Relaxed structures: amorphous Fe61Zr20P19

A learned potential made each cell by melting and quenching, and DFT then relaxed it at 0 K.

A cell of the glass, with its volume free (Fe60P18Zr20), relaxed in r2SCAN:
98
Lattice="11.1709 0 0 0 11.1709 0 0 0 11.1709" pbc="T T T"
Fe 10.364 5.742 0.127
Zr 7.227 5.921 0.233
Zr 7.022 9.406 0.279
P 0.157 1.778 0.36
Zr 8.947 3.147 0.508
P 0.293 9.446 0.746
Fe 4.834 7.731 0.943
Fe 5.975 3.241 1.032
Fe 9.61 7.989 1.138
Zr 2.115 0.298 1.391
Zr 3.025 3.432 1.355
Fe 2.49 8.583 1.364
P 0.756 4.771 1.517
Zr 9.849 0.119 1.718
Fe 0.583 7.054 1.753
Fe 4.565 10.185 1.931
Fe 2.932 6.203 2.134
P 4.612 1.476 2.174
P 7.453 4.456 2.438
Fe 9.789 5.053 2.476
Fe 0.099 2.645 2.574
Fe 8.009 6.869 2.6
P 8.335 9.169 2.63
Zr 6.963 0.444 2.812
Fe 0.402 9.445 2.937
Zr 5.543 6.078 3.156
Fe 6.259 8.838 3.225
Fe 8.735 2.79 3.251
Fe 4.033 8.281 3.347
Fe 2.588 10.187 3.693
P 3.494 4.469 3.841
Fe 1.186 5.079 3.773
Fe 1.785 7.725 3.803
Zr 10.276 7.164 4.143
Fe 0.531 0.597 4.157
Zr 2.96 1.922 4.213
Fe 9.609 9.831 4.24
Zr 5.841 3.289 4.39
Fe 9.323 1.006 4.544
Fe 8.118 5.09 4.622
Fe 4.868 10.341 4.711
Fe 11.052 3.198 4.814
Fe 7.69 7.49 4.934
Fe 3.5 6.49 4.958
Fe 0.808 9.531 5.301
Fe 5.425 8.104 5.449
Fe 7.103 1.366 5.515
P 8.85 3 5.58
Fe 3.145 8.76 5.736
P 11.048 5.216 5.96
Fe 1.066 7.118 6.004
Fe 2.739 11.09 6.04
P 4.963 1.075 6.063
Fe 6.156 5.653 6.129
Zr 7.544 10.008 6.053
P 10.267 10.943 6.109
P 1.298 1.955 6.154
Zr 2.426 4.471 6.333
Fe 10.038 8.647 6.4
Zr 8.887 6.306 7.141
Fe 8.828 1.22 7.255
Fe 5.281 3.677 7.341
Fe 7.612 3.807 7.272
P 2.956 7.016 7.331
P 6.408 7.677 7.423
Zr 10.667 3.166 7.748
Fe 0.684 0.581 7.909
Zr 3.299 1.851 7.856
Zr 4.886 9.888 8.017
Fe 6.225 1.612 8.07
Zr 1.597 9.172 8.087
Fe 9.882 10.378 8.183
Fe 4.042 5.396 8.642
Zr 0.624 6.001 8.585
P 10.36 8.204 8.595
Fe 6.601 5.675 8.686
Fe 7.951 8.714 8.674
P 2.048 3.906 9.022
Fe 7.541 11.003 8.997
P 8.239 2.404 9.112
Fe 8.959 4.717 9.408
P 2.879 11.062 9.522
Fe 5.637 7.628 9.734
Fe 9.931 1.036 9.767
Fe 6.416 3.557 9.842
Fe 3.195 7.456 9.784
Fe 4.082 3.465 9.987
Fe 9.05 7.103 9.993
Fe 1.943 1.874 10.163
Fe 0.63 10.881 10.163
Fe 9.571 9.637 10.375
Fe 0.315 3.804 10.527
Fe 0.635 7.824 10.473
Zr 5.003 0.981 10.782
Fe 3.924 9.485 10.756
Fe 2.073 5.775 10.992
Fe 7.675 0.905 11.089
Fe 4.559 5.519 11.167

A cell of the glass, with its volume free (Fe62P20Zr20), relaxed in r2SCAN:
102
Lattice="11.2697 0 0 0 11.2697 0 0 0 11.2697" pbc="T T T"
Zr 10.674 9.612 0.127
Fe 8.839 5.72 0.163
P 6.357 0.153 0.582
Zr 2.633 5.655 0.589
Fe 3.494 0.378 0.73
Fe 6.732 6.75 0.79
Zr 8.84 1.048 0.883
Fe 4.843 4.365 0.866
P 0.653 3.961 1.005
Fe 7.188 9.437 0.957
Zr 1.019 1.401 1.095
Zr 4.265 8.321 1.117
P 1.496 8.04 1.189
P 3.773 2.494 1.513
Fe 9.018 7.891 1.54
Fe 9.56 3.68 1.712
Fe 7.028 3.901 1.705
Zr 11.044 6.132 2.091
Fe 5.025 10.426 2.248
P 11.04 10.951 2.508
Fe 8.102 5.794 2.615
Fe 2.335 10.141 2.591
Fe 6.7 1.138 2.709
Fe 0.113 8.8 2.769
Fe 8.801 9.993 2.867
Fe 6.771 8.229 3.011
Zr 5.128 5.926 3.06
Fe 2.355 7.143 3.082
Fe 3.907 0.986 3.238
Fe 5.312 3.103 3.152
Fe 11.223 3.334 3.278
Zr 2.508 3.976 3.329
Fe 10.038 1.306 3.681
Fe 8.254 2.876 3.665
Fe 9.502 7.6 3.748
Fe 4.288 8.377 3.985
Fe 6.207 10.515 4.167
P 8.16 0.334 4.505
Zr 1.428 0.965 4.525
Fe 9.384 4.962 4.504
P 0.413 7.538 4.585
Fe 6.81 4.558 4.692
Fe 0.442 5.355 4.704
P 7.646 6.682 4.744
Fe 2.078 8.994 4.809
Fe 3.868 10.555 4.986
Fe 2.944 6.172 5.135
Fe 8.071 9.035 5.052
P 4.622 4.34 5.213
Zr 10.706 9.974 5.175
Zr 5.913 1.743 5.418
Fe 10.682 3.032 5.549
P 5.702 9.018 5.739
Fe 3.014 2.95 5.906
Fe 5.516 6.47 5.875
P 8.3 3.471 6.062
Fe 9.688 7.369 6.097
Fe 7.101 10.7 6.517
Fe 1.183 4.272 6.622
Fe 3.783 8.144 6.559
P 3.157 0.778 6.652
Zr 9.117 1.084 6.895
Fe 8.155 5.763 6.916
Fe 1.978 10.1 6.999
Fe 0.732 1.394 7.241
Zr 1.289 7.335 7.172
P 9.02 9.499 7.215
Fe 3.45 5.125 7.26
P 10.533 5.482 7.308
Fe 7.16 8.02 7.322
Zr 6.281 4.024 7.688
Zr 4.909 10.445 7.877
Fe 10.931 10.508 7.938
P 6.599 1.257 8.039
Fe 4.379 2.195 8.036
Fe 10.463 3.117 8.074
Fe 5.179 6.646 8.274
Fe 2.287 3.093 8.371
Zr 9.961 7.625 8.843
Fe 8.926 4.73 9.025
P 1.051 9.307 9.124
Fe 8.339 2.219 9.228
P 2.947 6.365 9.197
Fe 3.419 8.663 9.165
Zr 2.415 0.382 9.35
Fe 7.386 6.617 9.288
Fe 4.143 4.339 9.468
Zr 7.861 10.553 9.469
Zr 0.623 4.98 9.559
Fe 10.259 0.794 9.729
P 0.697 2.238 9.711
Fe 6.038 8.46 10.008
Fe 1.338 7.519 10.316
Fe 6.458 4.798 10.441
Zr 5.593 2.085 10.451
Fe 4.847 6.503 10.614
Fe 4.797 10.306 10.629
Fe 2.818 2.868 10.738
Fe 10.287 3.248 10.738
P 8.348 8.179 10.731
P 8.132 3.454 11.054
Fe 2.358 9.764 11.135

A cell of the glass, with its volume free (Fe60P18Zr20), relaxed in r2SCAN:
98
Lattice="11.1289 0 0 0 11.1289 0 0 0 11.1289" pbc="T T T"
P 9.874 7.013 0.027
P 7.128 10.776 0.125
Fe 3.143 9.91 0.247
Zr 1.385 2.686 0.302
Zr 9.077 3.079 0.272
Fe 7.651 6.154 0.469
Fe 0.548 5.352 0.569
Fe 6.335 1.848 0.831
Fe 3.455 5.135 0.766
Fe 3.435 1.024 1.017
Fe 6.25 4.21 1.001
Zr 0.94 7.898 1.241
P 10.596 10.312 1.262
Fe 8.595 0.659 1.446
Zr 8.538 8.826 1.557
Fe 5.331 6.271 1.674
Fe 3.818 8.162 1.876
Fe 10.842 1.274 1.987
Fe 9.801 6.255 2.189
P 1.922 4.323 2.343
P 8.156 4.659 2.268
P 6.146 8.345 2.443
Zr 5.443 10.917 2.434
Zr 4.376 3.07 2.652
Zr 1.784 10.484 2.724
Fe 1.953 1.974 2.768
Fe 7.498 2.5 2.801
Zr 10.599 3.675 2.984
Fe 3.426 5.726 3.309
Fe 7.665 6.722 3.463
P 2.331 7.784 3.494
P 8.012 0.374 3.648
Fe 6.255 4.684 3.57
Fe 10.085 10.42 3.561
Fe 0.808 6.008 3.667
Fe 7.055 9.531 4.306
P 9.129 8.431 4.407
Fe 0.517 1.506 4.505
Zr 5.091 7.201 4.465
Fe 3.167 0.911 4.566
Fe 8.446 4.096 4.624
Fe 0.363 8.367 4.586
Fe 9.692 6.177 4.741
Fe 9.308 1.81 4.845
Fe 2.931 9.411 4.85
P 4.964 10.373 4.985
Zr 2.093 3.84 5.066
Zr 6.414 1.672 5.324
Fe 4.619 4.452 5.333
Fe 2.702 6.826 5.561
Fe 0.973 10.615 5.639
Fe 10.565 3.835 5.723
Fe 6.821 5.097 5.901
P 4.08 2.359 6.221
Fe 0.528 6.072 6.195
Zr 9.119 10.554 6.301
Zr 7.425 7.642 6.353
Fe 10.202 7.935 6.572
Fe 4.327 8.624 6.603
P 10.797 1.529 6.748
Fe 6.167 10.133 6.838
Fe 3.317 10.893 6.819
Fe 1.95 1.708 6.928
Fe 1.606 8.637 6.984
Fe 4.889 6.04 7.108
Fe 9.434 5.67 7.174
P 2.459 5.582 7.436
P 7.35 0.834 7.658
Fe 5.774 3.49 7.747
Fe 0.794 3.95 7.703
Zr 8.824 3.015 7.81
Fe 3.352 3.585 7.942
Fe 4.953 1.103 8.113
P 7.336 5.323 8.089
Fe 0.817 10.974 8.089
P 10.56 9.222 8.313
P 5.744 8.193 8.397
Fe 3.31 7.439 8.455
Fe 4.105 9.812 8.89
Fe 0.3 1.956 9.035
Zr 0.39 6.701 9.032
Fe 6.735 10.29 9.08
Zr 8.327 7.965 9.228
Fe 2.728 0.704 9.431
Fe 1.795 9.154 9.536
Fe 9.095 5.369 9.632
Fe 6.962 1.644 9.706
Zr 9.37 0.124 9.819
P 10.958 4.081 9.784
Fe 2.3 4.885 9.774
Fe 7.089 3.963 9.949
Zr 5.255 5.825 9.858
Zr 4.433 2.906 10.324
Fe 10.655 9.095 10.5
Fe 4.985 0.244 10.568
Fe 2.972 7.269 10.843
Fe 1.016 11.105 10.932
Zr 5.631 8.643 11.034

A cell of the glass, with its volume free (Fe62P20Zr20), relaxed in r2SCAN:
102
Lattice="11.263 0 0 0 11.263 0 0 0 11.263" pbc="T T T"
Fe 1.593 10.417 0.164
Fe 9.507 4.35 0.362
Fe 2.764 3.617 0.53
Fe 6.791 7.975 0.611
Zr 11.223 1.81 0.747
Fe 10.92 6.492 0.698
Zr 5.22 2.307 0.819
Fe 4.486 7.217 0.945
Fe 8.251 2.261 1.002
P 0.473 4.312 1.137
P 2.565 1.45 1.271
Fe 9.302 8.595 1.288
P 10.763 10.457 1.406
Fe 4.147 11.175 1.413
Fe 8.524 6.216 1.537
Fe 2.074 5.824 1.564
Fe 3.022 9.2 1.602
Zr 7.167 10.816 1.728
Fe 0.713 8.375 1.821
Fe 4.387 4.906 1.892
P 6.311 6.216 2.002
Fe 7.128 4.077 2.205
Fe 5.271 9.092 2.354
P 6.893 1.943 2.943
Fe 7.62 8.192 2.946
Fe 9.218 1.047 2.957
Zr 9.884 4.16 3.038
Fe 2.866 7.458 3.011
Zr 1.416 11.211 3.088
Zr 1.967 3.223 3.177
P 9.754 6.891 3.406
Fe 5.088 0.438 3.486
Fe 10.43 9.091 3.565
P 11.048 1.943 3.948
P 3.296 5.414 3.918
Fe 7.684 5.811 3.875
P 8.48 10.143 4.006
Fe 3.71 9.769 4.112
Fe 0.72 5.996 4.162
Zr 5.317 7.112 4.243
P 1.42 8.806 4.179
Zr 5.005 3.278 4.281
P 3.273 1.192 4.738
Fe 6.307 9.738 4.688
Fe 7.391 0.776 4.846
Fe 7.63 3.417 4.779
Fe 10.422 11.125 4.931
Fe 0.106 3.831 5.313
Fe 7.959 7.983 5.257
Fe 2.336 4.417 5.648
Fe 1.154 1.538 5.802
Zr 2.72 7.327 5.884
Fe 2.116 10.474 5.91
Zr 9.426 5.749 5.997
Fe 5.13 0.165 6.055
Fe 6.808 5.47 6.059
Fe 4.48 5.134 6.173
Zr 9.48 2.064 6.319
Zr 11.102 8.555 6.317
P 4.56 9.119 6.258
Fe 8.579 10.365 6.353
P 6.059 3.371 6.688
Fe 0.692 5.742 6.858
Fe 5.381 7.108 7.165
Fe 6.982 1.388 7.308
Zr 3.638 2.335 7.259
P 8.774 8.034 7.313
Fe 10.88 11.124 7.286
P 1.239 3.589 7.36
Fe 7.875 4.107 7.849
Fe 10.342 4.1 7.752
P 1.684 0.392 7.876
Fe 3.554 10.413 7.944
Zr 6.58 9.557 7.951
Fe 3.154 5.571 8.242
P 1.509 7.271 8.221
Fe 5.467 4.912 8.423
Fe 7.494 6.546 8.392
Fe 8.767 0.142 8.542
Fe 3.723 8.117 8.502
Fe 0.25 2.036 8.578
P 5.197 0.503 8.683
Fe 9.733 9.333 8.787
Fe 1.316 9.511 8.816
Fe 10.671 7.062 9.011
Fe 6.079 2.651 9.263
P 9.26 5.146 9.461
Zr 9.007 2.445 9.668
P 3.898 3.54 9.718
Fe 11.156 0.024 9.786
Zr 0.881 4.608 9.824
Fe 5.548 7.191 9.77
Zr 2.83 1.166 10.018
Fe 6.955 0.526 10.198
Fe 7.845 9.501 10.424
Fe 8.8 7.212 10.563
Fe 3.868 5.518 10.7
Zr 4.794 9.749 10.684
Zr 2.088 7.613 10.766
Fe 10.898 8.901 10.817
Zr 6.844 4.93 10.868
Fe 9.197 0.01 11.246
